Relaxed structures from a DFT study of the aqueous equilibrium [CoCl3(H2O)3]⁻ + Cl⁻ ⇌ [CoCl4]²⁻ + 3 H2O

They can include metastable forms and fragments. Learned potentials proposed many of the starting structures.

A dissolved species (4 Cl and 1 Co atoms, charge -2, quartet), relaxed in B3LYP-D4 in a continuum of water:
5
pbc="F F F"
Co 0.001 0 0
Cl -0.868 1.395 -1.642
Cl -1.509 -1.71 0.442
Cl 2.008 -0.909 -0.739
Cl 0.367 1.224 1.94

A dissolved species with 12 outer waters (4 Cl, 1 Co, 24 H and 12 O atoms, charge -2, quartet), relaxed in B3LYP-D4 in a continuum of water:
41
pbc="F F F"
Co 0.7 1.593 1.364
Cl -0.477 2.398 -0.5
Cl -0.391 -0.28 2.226
Cl 2.834 1.032 0.739
Cl 0.719 3.234 2.981
O 2.095 4.153 -1.733
H 1.384 3.575 -1.402
H 1.957 4.999 -1.25
O -0.244 -5.062 0.954
H -1.184 -5.28 1.049
H -0.228 -4.159 0.547
O -1.849 -1.492 -1.856
H -1.168 -0.913 -2.281
H -2.297 -0.902 -1.204
O 2.089 -1.29 -1.375
H 1.412 -1.815 -0.888
H 2.375 -0.61 -0.732
O -0.58 5.364 0.973
H -0.187 4.835 1.699
H -0.833 4.681 0.327
O 0.183 0.128 -2.795
H 0.027 0.887 -2.203
H 0.924 -0.361 -2.358
O -3.637 -2.564 -3.652
H -3.533 -3.524 -3.574
H -2.989 -2.189 -3.007
O 1.613 6.49 -0.268
H 1.305 7.225 -0.821
H 0.802 6.16 0.192
O -2.868 0.226 0.089
H -2.409 1.038 -0.199
H -2.332 -0.063 0.851
O -0.039 -2.549 -0.076
H -0.14 -1.912 0.66
H -0.73 -2.27 -0.728
O 2.301 -2.198 2.788
H 1.846 -3.047 2.995
H 1.576 -1.572 2.613
O 1.052 -4.629 3.327
H 0.533 -4.82 2.505
H 0.386 -4.52 4.023

A dissolved species with 12 outer waters (4 Cl, 1 Co, 24 H and 12 O atoms, charge -2, quartet), relaxed in B3LYP-D4 in a continuum of water:
41
pbc="F F F"
Co 1.096 -0.866 2.102
Cl -0.539 0.67 1.422
Cl 0.159 -2.956 2
Cl 2.987 -0.734 0.769
Cl 1.737 -0.297 4.259
O -0.793 1.72 4.606
H -1.054 1.64 3.673
H -0.009 1.139 4.658
O 3.569 1.896 2.599
H 3.129 1.418 3.328
H 3.63 1.209 1.906
O -2.956 -1.461 -1.449
H -2.744 -0.621 -1.92
H -3.183 -1.199 -0.528
O 1.155 -2.428 -3.087
H 1.537 -1.556 -2.839
H 0.502 -2.614 -2.376
O 1.381 3.336 1.654
H 2.206 2.896 1.972
H 0.72 2.62 1.68
O -0.736 -2.978 -1.113
H -1.541 -2.404 -1.221
H -0.473 -2.905 -0.174
O -1.128 -5.582 -1.918
H -0.553 -5.682 -2.691
H -0.991 -4.648 -1.627
O 1.238 3.951 -1.011
H 0.691 4.749 -1.077
H 1.34 3.789 -0.038
O -2.308 0.845 -2.858
H -2.975 1.538 -2.746
H -1.486 1.211 -2.448
O 0.021 1.584 -1.623
H -0.149 1.249 -0.721
H 0.399 2.49 -1.476
O 2.209 0.033 -2.278
H 1.422 0.605 -2.112
H 2.515 -0.194 -1.378
O -3.387 -0.864 1.243
H -2.553 -0.387 1.422
H -4.084 -0.213 1.417
